Gd3Cu2AgO6 (C2/m)

This crystal was built from GdCuO2 (R-3m; itself a constructed crystal) by replacing 33.3% of the Cu by Ag in an ordered pattern.

Method
PBEsol: plane-wave DFT (our DFT code), gave the structure
HSE06: hybrid DFT (our DFT code), relaxed for itself
optB88-vdW+U: plane-wave DFT (VASP; U = 4 eV on Cu d, U = 6 eV on Gd f), at the PBEsol geometry

Computing times, on virtual CPUs of a shared AMD EPYC server
Method | k-points | One run
PBEsol (our DFT code) | 5×5×5 | 2.8 min on 1 CPU
optB88-vdW+U (VASP) | 5×5×5 | not given
r2SCAN (our DFT code) | 5×5×5 | 2.6 min on 2 CPUs
HSE06 (our DFT code) | 3×3×3 | 86 s on 2 CPUs
DD-RSH-CAM (our DFT code) | 3×3×3 | 2.2 min on 2 CPUs
One run is the wall time to compute the 12-atom cell from scratch, at fixed geometry with those k-points, plus any analysis of its bands, orbitals and charges, which differs between methods. One run of DD-RSH-CAM (our DFT code) leaves out the run for its permittivity. Semilocal runs correct the energies, forces and stresses of HSE06 (our DFT code) for a coarse k-mesh, and a single run's time leaves them out.

PBEsol: Without U the 4f levels lie too near the Fermi level. HSE06: An open 4f shell can settle in one of several states, which need not be the lowest. optB88-vdW+U: An open 4f shell can settle in one of several states; under U, a partly filled d shell can settle in a state that isn't the lowest. The HSE06 k-mesh is coarse, which can put its gap about 0.05 eV off. Bulk Gd3Cu2AgO6 was computed with parallel spins. At its relaxed geometry under PBEsol, the lower of two antiparallel starts ends within 15 meV per magnetic atom, so the true order is left open.

Properties
Property | Method and value
Band gap (eV) | PBEsol gives 2.17, HSE06 gives 3.73, optB88-vdW+U gives 2.84
Formation energy (eV/atom) | PBEsol gives −2.295, HSE06 gives −2.358
Spin moment per atom (μB) | PBEsol gives 1.75, HSE06 gives 1.75, optB88-vdW+U gives 1.75
Volume per atom (Å³) | PBEsol gives 16.08, HSE06 gives 16.53

In PBEsol the valence edge is mainly Cu d and O p; the conduction edge is mainly Gd f.

Stability
At 0 K, PBEsol finds no imaginary vibration at the zone centre. Its PBEsol energy of mixing from GdCuO2 and GdAgO2 in the R-3m structure is +11 meV/atom.

Structure
Monoclinic, C2/m (No. 12), with a = 6.216 Å, b = 10.737 Å, c = 6.139 Å, β = 109.6°
O 8j (0.396, 0.3322, 0.187), 4i (0.383, 0, 0.156)
Ag 2d (0, 1/2, 1/2)
Cu 4h (0, 0.1680, 1/2)
Gd 2a (0, 0, 0), 4g (0, 0.3318, 0)